Relaxed surfaces of BiAs3O9 (Cc)

Miller indices refer to the conventional cell with roughly a = 14.4 Å, b = 7.1 Å, c = 10.3 Å, beta = 128.0°. A slab's termination, or an adsorbate's site, needn't be the most stable one. Unless it was free, the lattice is the bulk crystal's, which may come from another functional.

A (010) slab (18 As, 6 Bi and 54 O atoms), relaxed in r2SCAN with the first 30 atoms held:
78
Lattice="10.5488 0 0 1.1054 11.3931 0 0 0 24.983" pbc="T T F"
Bi 5.853 5.697 10.576
O 1.758 3.017 10.652
O 2.311 8.714 10.78
Bi 5.3 0 10.856
O 3.673 6.311 11.169
O 9.746 3.916 11.286
O 8.535 11.001 11.64
As 9.553 9.713 11.721
O 6.393 3.83 11.813
O 8.685 8.199 11.774
As 0.527 2.959 11.908
As 2.638 7.367 11.873
O 5.425 9.702 12.076
O 10.595 1.411 12.177
O 1.21 6.801 12.455
O 6.484 6.801 12.528
O 5.321 1.411 12.806
O 10.699 9.702 12.907
As 5.801 2.959 13.075
As 7.912 7.367 13.11
O 1.119 3.83 13.17
O 3.411 8.199 13.209
As 4.278 9.713 13.262
O 3.26 11.001 13.343
O 4.472 3.916 13.697
O 8.948 6.311 13.814
Bi 0.026 0 14.127
O 7.585 8.714 14.203
O 7.032 3.017 14.331
Bi 0.578 5.697 14.407
O 7.558 2.29 6.715
O 4.84 9.573 7.248
O 5.388 3.642 7.689
Bi 1.012 5.875 7.844
O 2.966 5.01 7.948
O 1.42 8.507 8.026
As 6.734 2.409 8.081
O 2.95 2.337 8.345
As 5.592 8.783 8.423
As 3.907 3.741 8.591
O 10.236 4.322 8.57
O 5.425 7.164 8.686
O 5.928 1.265 8.953
O 0.647 0.928 9.069
O 7.86 3.02 9.409
O 6.62 9.517 9.498
As 1.03 8.403 9.609
As 2.02 1.515 9.658
As 9.006 4.262 9.734
O 0.682 6.726 9.786
O 8.153 5.663 9.92
O 4.384 3.96 10.148
O 10.29 9.442 10.117
O 3.121 0.567 10.456
O 8.396 0.567 14.527
O 9.658 3.96 14.835
O 5.015 9.442 14.866
O 2.879 5.663 15.063
As 3.732 4.262 15.249
O 5.956 6.726 15.197
As 7.294 1.515 15.325
As 6.304 8.403 15.374
O 1.345 9.517 15.485
O 2.586 3.02 15.574
O 5.921 0.928 15.914
O 0.653 1.265 16.03
O 10.7 7.164 16.297
As 9.181 3.741 16.392
O 4.961 4.322 16.413
O 8.225 2.337 16.638
As 10.866 8.783 16.56
As 1.46 2.409 16.902
O 8.24 5.01 17.035
O 6.695 8.507 16.957
Bi 6.286 5.875 17.139
O 10.662 3.642 17.294
O 10.114 9.573 17.735
O 2.284 2.29 18.268

A (001) slab (12 As, 4 Bi and 36 O atoms), relaxed in r2SCAN with the first 23 atoms held:
52
Lattice="7.1005 0 0 -3.5503 7.399 0 0 0 30.2114" pbc="T T F"
Bi 1.635 6.748 11.574
O -0.314 5.675 12.49
O 3.587 6.301 12.765
As 4.321 2.651 12.925
O 4.401 1.01 12.963
O -1.206 3.204 13.435
O 3.134 3.391 13.801
As -0.583 4.79 13.848
As -2.931 6.776 14.226
O 1.322 0.851 14.349
O -1.839 5.531 14.833
O 0.678 4.497 14.86
O 2.833 6.629 15.352
Bi 1.915 2.715 15.635
O 3.865 1.642 16.551
O -0.037 2.268 16.826
O 2.699 4.375 17.024
As 2.78 6.017 16.986
O 1.206 6.57 17.496
As 4.133 0.757 17.909
O -3.134 6.757 17.861
As -0.619 2.743 18.287
O -1.322 4.217 18.41
O -0.615 5.998 7.291
Bi -1.524 3.899 7.748
O 0.179 2.779 8.485
O 1.269 0.321 8.597
O 3.706 3.084 8.62
As -0.932 6.589 8.838
O -1.628 5.144 9.475
As 0.593 1.582 9.598
O 0.237 7.331 9.714
As 3.042 3.471 10.113
O 2.258 4.904 10.188
O 6.488 1.047 10.554
O 1.917 2.182 10.559
O 4.316 3.204 11.236
O 5.394 1.483 18.848
O 2.914 0.426 18.944
O 0.709 2.494 19.358
Bi -1.879 6.099 19.928
O 1.954 5.378 20.358
O 0.856 0.387 21.135
As 0.656 2.03 21.088
O 2.346 2.638 21.374
O 4.358 4.469 21.373
As 2.743 4.29 21.499
O -0.459 5.933 21.574
As 1.135 6.353 21.712
O 5.145 0.475 21.894
O -0.38 2.925 21.922
O 1.931 5.12 22.801

A (110) slab (12 As, 4 Bi and 36 O atoms), relaxed in r2SCAN with the first 20 atoms held:
52
Lattice="8.2067 0 0 -2.1374 8.6279 0 0 0 26.5477" pbc="T T F"
O 0.378 0.426 11.17
O -0.739 4.336 11.555
As 3.637 3.859 11.711
O 2.826 5.152 12.321
Bi 0.685 5.998 12.383
O 4.468 8.098 12.723
As -2.04 8.528 12.701
O 4.318 2.792 12.758
O -1.126 7.297 13.292
O 1.843 7.787 13.256
O 0.222 1.317 13.736
As 3.288 8.015 14.006
O 0.767 4.741 14.312
O 6.279 3.991 14.701
O 3.817 6.582 14.852
O 5.579 0.681 15.018
Bi 4.442 2.679 15.159
O 2.505 1.377 15.337
As -0.414 4.17 15.314
As 0.872 1.26 15.375
O 6.388 6.34 6.699
O 0.533 6.953 7.957
As -1.144 6.31 8.149
O 3.752 2.517 8.241
O 3.096 7.965 8.712
O 1.014 1.851 8.786
O 7.056 4.624 8.814
Bi 7.53 0.537 9.177
As 2.634 1.967 9.248
As 1.586 7.591 9.208
O -1.754 7.178 9.45
O 2.953 0.368 9.948
O 6.365 2.268 10.079
As 6.501 3.905 10.291
O 1.437 6.436 10.393
O 4.865 4.516 10.63
O 2.5 2.954 10.749
O 0.1 2.642 16.092
O -1.929 8.574 16.185
O 3.259 4.361 16.315
As 3.413 5.98 16.431
O -0.537 5.178 16.72
O 1.89 6.731 16.859
O 5.227 2.372 17.347
O 4.65 6.46 17.474
As 0.647 5.836 17.861
Bi 5.899 8.016 18.198
As 4.713 1.224 18.41
O -0.339 7.056 18.45
O 1.373 4.777 18.821
O 3.188 1.053 18.886
O 5.946 0.274 18.961
